Relaxed structures from a DFT study of the reaction SiH4(g) → SiH3* + H* (dissociative adsorption; SiH3 goes to the C atom and H to the Si atom) at the two atoms of one dimer (bare Si and bare C) on clean Si(001)-2×1

They can include metastable forms and reference structures, such as a clean host or a free molecule. Learned potentials proposed many of the starting structures, and made any amorphous part.

A slab (CH36Si112), relaxed in r2SCAN+rVV10 with the first 64 atoms held:
149
Lattice="15.3748 0 0 0 15.3748 0 0 0 25" pbc="T T F"
H 1.922 0.789 6
H 5.766 0.789 6
H 9.609 0.789 6
H 13.453 0.789 6
H 1.922 3.055 6
H 5.766 3.055 6
H 9.609 3.055 6
H 13.453 3.055 6
H 1.922 4.633 6
H 5.766 4.633 6
H 9.609 4.633 6
H 13.453 4.633 6
H 1.922 6.899 6
H 5.766 6.899 6
H 9.609 6.899 6
H 13.453 6.899 6
H 1.922 8.476 6
H 5.766 8.476 6
H 9.609 8.476 6
H 13.453 8.476 6
H 1.922 10.742 6
H 5.766 10.742 6
H 9.609 10.742 6
H 13.453 10.742 6
H 1.922 12.32 6
H 5.766 12.32 6
H 9.609 12.32 6
H 13.453 12.32 6
H 1.922 14.586 6
H 5.766 14.586 6
H 9.609 14.586 6
H 13.453 14.586 6
Si 1.922 1.922 6.968
Si 5.766 1.922 6.968
Si 9.609 1.922 6.968
Si 13.453 1.922 6.968
Si 1.922 5.766 6.968
Si 5.766 5.766 6.968
Si 9.609 5.766 6.968
Si 13.453 5.766 6.968
Si 1.922 9.609 6.968
Si 5.766 9.609 6.968
Si 9.609 9.609 6.968
Si 13.453 9.609 6.968
Si 1.922 13.453 6.968
Si 5.766 13.453 6.968
Si 9.609 13.453 6.968
Si 13.453 13.453 6.968
Si 0 1.922 8.327
Si 3.844 1.922 8.327
Si 7.687 1.922 8.327
Si 11.531 1.922 8.327
Si 0 5.766 8.327
Si 3.844 5.766 8.327
Si 7.687 5.766 8.327
Si 11.531 5.766 8.327
Si 0 9.609 8.327
Si 3.844 9.609 8.327
Si 7.687 9.609 8.327
Si 11.531 9.609 8.327
Si 0 13.453 8.327
Si 3.844 13.453 8.327
Si 7.687 13.453 8.327
Si 11.531 13.453 8.327
Si 3.908 0 9.684
Si 7.673 0 9.69
Si 11.586 0 9.689
Si 15.35 0 9.69
Si 3.861 3.847 9.692
Si 7.613 3.841 9.675
Si 11.558 3.839 9.675
Si 15.301 3.85 9.694
Si 3.916 7.687 9.684
Si 7.676 7.687 9.679
Si 11.599 7.687 9.672
Si 15.372 7.687 9.68
Si 3.861 11.528 9.692
Si 7.613 11.534 9.674
Si 11.559 11.536 9.675
Si 15.301 11.524 9.694
Si 1.95 0 10.938
Si 1.887 3.848 10.945
Si 9.582 3.794 10.896
Si 1.963 7.687 10.943
Si 9.648 7.688 10.924
Si 1.887 11.527 10.945
Si 9.582 11.583 10.895
Si 9.636 0.001 10.962
Si 5.795 0 11.146
Si 5.805 7.687 11.144
Si 13.492 7.687 11.121
Si 13.469 0 11.152
Si 5.741 3.854 11.156
Si 13.408 3.862 11.168
Si 5.741 11.521 11.155
Si 13.408 11.512 11.168
Si 9.6 5.71 12.185
Si 9.602 9.667 12.182
Si 1.92 1.921 12.267
Si 9.603 1.923 12.276
Si 1.922 5.769 12.276
Si 1.923 9.606 12.276
Si 1.919 13.453 12.266
Si 9.602 13.453 12.276
Si 5.77 1.926 12.554
Si 13.442 1.929 12.561
Si 5.791 5.781 12.573
Si 13.419 5.811 12.574
Si 5.791 9.594 12.572
Si 13.419 9.563 12.574
Si 5.77 13.448 12.555
Si 13.441 13.445 12.562
Si 3.738 1.817 13.799
Si 11.407 1.887 13.809
Si 0.104 2.025 13.803
Si 7.795 2.043 13.812
Si 0.094 5.67 13.805
Si 7.865 5.652 13.779
Si 3.747 5.878 13.814
Si 11.343 6.052 13.779
Si 11.343 9.323 13.779
Si 3.747 9.498 13.814
Si 0.094 9.703 13.805
Si 7.866 9.722 13.773
Si 0.104 13.346 13.803
Si 7.794 13.33 13.813
Si 11.406 13.487 13.809
Si 3.737 13.559 13.799
C 10.668 7.688 14.362
Si 0.997 -0.002 14.537
Si 8.66 -0.001 14.531
Si 2.858 3.848 14.537
Si 0.993 7.686 14.546
Si 8.858 7.688 14.452
Si 2.858 11.527 14.537
Si 10.537 3.965 14.59
Si 10.538 11.409 14.59
Si 10.877 0 15.215
Si 0.631 3.847 15.249
Si 0.63 11.526 15.25
Si 3.223 0 15.26
Si 8.307 3.862 15.276
Si 3.213 7.688 15.277
Si 8.306 11.508 15.273
H 8.405 7.71 16.515
H 6.304 8.878 16.557
H 6.375 6.436 16.719
Si 7.009 7.709 17.124
H 7.151 7.811 18.594

A slab (CH36Si112), relaxed in r2SCAN+rVV10 with the first 64 atoms held:
149
Lattice="15.3748 0 0 0 15.3748 0 0 0 25" pbc="T T F"
H 1.922 0.789 6
H 5.766 0.789 6
H 9.609 0.789 6
H 13.453 0.789 6
H 1.922 3.055 6
H 5.766 3.055 6
H 9.609 3.055 6
H 13.453 3.055 6
H 1.922 4.633 6
H 5.766 4.633 6
H 9.609 4.633 6
H 13.453 4.633 6
H 1.922 6.899 6
H 5.766 6.899 6
H 9.609 6.899 6
H 13.453 6.899 6
H 1.922 8.476 6
H 5.766 8.476 6
H 9.609 8.476 6
H 13.453 8.476 6
H 1.922 10.742 6
H 5.766 10.742 6
H 9.609 10.742 6
H 13.453 10.742 6
H 1.922 12.32 6
H 5.766 12.32 6
H 9.609 12.32 6
H 13.453 12.32 6
H 1.922 14.586 6
H 5.766 14.586 6
H 9.609 14.586 6
H 13.453 14.586 6
Si 1.922 1.922 6.968
Si 5.766 1.922 6.968
Si 9.609 1.922 6.968
Si 13.453 1.922 6.968
Si 1.922 5.766 6.968
Si 5.766 5.766 6.968
Si 9.609 5.766 6.968
Si 13.453 5.766 6.968
Si 1.922 9.609 6.968
Si 5.766 9.609 6.968
Si 9.609 9.609 6.968
Si 13.453 9.609 6.968
Si 1.922 13.453 6.968
Si 5.766 13.453 6.968
Si 9.609 13.453 6.968
Si 13.453 13.453 6.968
Si 0 1.922 8.327
Si 3.844 1.922 8.327
Si 7.687 1.922 8.327
Si 11.531 1.922 8.327
Si 0 5.766 8.327
Si 3.844 5.766 8.327
Si 7.687 5.766 8.327
Si 11.531 5.766 8.327
Si 0 9.609 8.327
Si 3.844 9.609 8.327
Si 7.687 9.609 8.327
Si 11.531 9.609 8.327
Si 0 13.453 8.327
Si 3.844 13.453 8.327
Si 7.687 13.453 8.327
Si 11.531 13.453 8.327
Si 3.908 0 9.684
Si 7.672 0 9.69
Si 11.585 0 9.689
Si 15.35 0 9.69
Si 3.862 3.847 9.692
Si 7.613 3.842 9.674
Si 11.558 3.84 9.676
Si 15.301 3.85 9.693
Si -0.001 7.687 9.678
Si 3.917 7.687 9.683
Si 7.678 7.687 9.681
Si 11.601 7.687 9.673
Si 3.862 11.528 9.692
Si 7.613 11.533 9.674
Si 11.558 11.535 9.676
Si 15.301 11.525 9.693
Si 1.95 0 10.938
Si 1.887 3.847 10.943
Si 9.58 3.795 10.896
Si 1.964 7.688 10.942
Si 9.65 7.688 10.929
Si 1.887 11.528 10.943
Si 9.58 11.58 10.897
Si 9.634 0.001 10.962
Si 5.795 0 11.147
Si 5.807 7.687 11.144
Si 13.495 7.688 11.119
Si 13.468 0 11.152
Si 5.742 3.854 11.156
Si 13.409 3.862 11.167
Si 5.742 11.521 11.155
Si 13.409 11.513 11.167
Si 9.601 5.707 12.189
Si 9.602 9.668 12.19
Si 1.92 1.921 12.266
Si 9.602 1.924 12.276
Si 1.924 5.768 12.273
Si 1.924 9.607 12.273
Si 1.919 13.453 12.266
Si 9.602 13.453 12.275
Si 5.771 1.927 12.555
Si 13.441 1.93 12.561
Si 5.794 5.781 12.573
Si 13.425 5.812 12.571
Si 5.793 9.593 12.572
Si 13.424 9.563 12.571
Si 5.77 13.448 12.555
Si 13.44 13.445 12.561
Si 3.738 1.818 13.799
Si 11.405 1.891 13.807
Si 0.103 2.026 13.802
Si 7.797 2.048 13.814
Si 0.099 5.672 13.805
Si 7.867 5.652 13.783
Si 3.747 5.878 13.809
Si 11.352 6.058 13.778
Si 11.352 9.317 13.779
Si 3.748 9.498 13.809
Si 0.099 9.702 13.805
Si 7.866 9.72 13.783
Si 0.103 13.345 13.802
Si 7.796 13.327 13.814
Si 11.404 13.484 13.807
Si 3.737 13.559 13.799
C 10.689 7.687 14.376
Si 8.661 0 14.529
Si 2.859 3.849 14.537
Si 1.005 7.687 14.547
Si 8.867 7.687 14.464
Si 2.857 11.527 14.536
Si 0.996 15.373 14.535
Si 10.543 3.975 14.596
Si 10.546 11.399 14.597
Si 10.878 0 15.213
Si 0.631 3.847 15.248
Si 3.221 0 15.258
Si 8.309 3.865 15.286
Si 3.227 7.688 15.275
Si 0.63 11.526 15.251
Si 8.311 11.509 15.279
H 8.434 7.693 16.329
H 10.235 6.45 17.352
H 10.246 8.917 17.356
Si 9.443 7.687 17.486
H 8.62 7.688 18.719

A slab (CH36Si112), relaxed in r2SCAN+rVV10 with the first 64 atoms held:
149
Lattice="15.3748 0 0 0 15.3748 0 0 0 25" pbc="T T F"
H 1.922 0.789 6
H 5.766 0.789 6
H 9.609 0.789 6
H 13.453 0.789 6
H 1.922 3.055 6
H 5.766 3.055 6
H 9.609 3.055 6
H 13.453 3.055 6
H 1.922 4.633 6
H 5.766 4.633 6
H 9.609 4.633 6
H 13.453 4.633 6
H 1.922 6.899 6
H 5.766 6.899 6
H 9.609 6.899 6
H 13.453 6.899 6
H 1.922 8.476 6
H 5.766 8.476 6
H 9.609 8.476 6
H 13.453 8.476 6
H 1.922 10.742 6
H 5.766 10.742 6
H 9.609 10.742 6
H 13.453 10.742 6
H 1.922 12.32 6
H 5.766 12.32 6
H 9.609 12.32 6
H 13.453 12.32 6
H 1.922 14.586 6
H 5.766 14.586 6
H 9.609 14.586 6
H 13.453 14.586 6
Si 1.922 1.922 6.968
Si 5.766 1.922 6.968
Si 9.609 1.922 6.968
Si 13.453 1.922 6.968
Si 1.922 5.766 6.968
Si 5.766 5.766 6.968
Si 9.609 5.766 6.968
Si 13.453 5.766 6.968
Si 1.922 9.609 6.968
Si 5.766 9.609 6.968
Si 9.609 9.609 6.968
Si 13.453 9.609 6.968
Si 1.922 13.453 6.968
Si 5.766 13.453 6.968
Si 9.609 13.453 6.968
Si 13.453 13.453 6.968
Si 0 1.922 8.327
Si 3.844 1.922 8.327
Si 7.687 1.922 8.327
Si 11.531 1.922 8.327
Si 0 5.766 8.327
Si 3.844 5.766 8.327
Si 7.687 5.766 8.327
Si 11.531 5.766 8.327
Si 0 9.609 8.327
Si 3.844 9.609 8.327
Si 7.687 9.609 8.327
Si 11.531 9.609 8.327
Si 0 13.453 8.327
Si 3.844 13.453 8.327
Si 7.687 13.453 8.327
Si 11.531 13.453 8.327
Si 3.906 0 9.685
Si 7.675 0 9.692
Si 11.59 0 9.688
Si 15.352 0 9.691
Si 3.861 3.846 9.691
Si 7.613 3.841 9.675
Si 11.559 3.84 9.676
Si 15.302 3.85 9.693
Si 3.915 7.687 9.684
Si 7.67 7.688 9.677
Si 11.597 7.687 9.673
Si 15.371 7.687 9.679
Si 3.862 11.528 9.691
Si 7.613 11.534 9.675
Si 11.559 11.535 9.676
Si 15.302 11.525 9.693
Si 1.95 0 10.943
Si 1.888 3.845 10.943
Si 9.581 3.794 10.897
Si 1.962 7.687 10.943
Si 9.64 7.689 10.92
Si 1.888 11.53 10.942
Si 9.581 11.581 10.897
Si 9.642 0.001 10.96
Si 5.795 0 11.148
Si 5.804 7.687 11.148
Si 13.491 7.687 11.121
Si 13.472 0 11.153
Si 5.741 3.852 11.156
Si 13.41 3.862 11.167
Si 5.741 11.522 11.156
Si 13.409 11.512 11.167
Si 9.591 5.714 12.182
Si 9.591 9.662 12.185
Si 1.921 1.923 12.271
Si 9.607 1.922 12.277
Si 1.924 5.765 12.271
Si 1.925 9.61 12.271
Si 1.92 13.452 12.269
Si 9.606 13.453 12.276
Si 5.768 1.925 12.558
Si 13.444 1.931 12.561
Si 5.788 5.778 12.576
Si 13.425 5.811 12.574
Si 5.788 9.596 12.575
Si 13.425 9.563 12.573
Si 5.768 13.45 12.558
Si 13.444 13.444 12.561
Si 3.735 1.82 13.808
Si 11.413 1.883 13.812
Si 0.103 2.032 13.805
Si 7.798 2.036 13.812
Si 7.857 5.645 13.794
Si 0.101 5.671 13.8
Si 3.742 5.876 13.813
Si 11.342 6.04 13.764
Si 11.343 9.333 13.767
Si 3.743 9.5 13.813
Si 0.102 9.703 13.799
Si 7.857 9.728 13.795
Si 0.103 13.342 13.804
Si 7.798 13.336 13.811
Si 11.412 13.491 13.811
Si 3.735 13.556 13.807
C 10.653 7.687 14.329
Si 8.852 7.686 14.413
Si 0.986 0 14.537
Si 8.675 -0.001 14.532
Si 2.849 3.85 14.544
Si 1.005 7.687 14.542
Si 2.849 11.526 14.543
Si 10.532 3.955 14.585
Si 10.531 11.418 14.585
Si 10.894 -0.001 15.227
Si 3.21 0 15.259
Si 8.306 3.849 15.282
Si 0.62 3.853 15.26
Si 3.224 7.688 15.277
Si 0.62 11.521 15.259
Si 8.306 11.524 15.282
H 13.546 7.76 15.693
Si 12.938 7.641 17.046
H 12.165 6.379 17.118
H 12.055 8.807 17.284
H 14.029 7.62 18.05
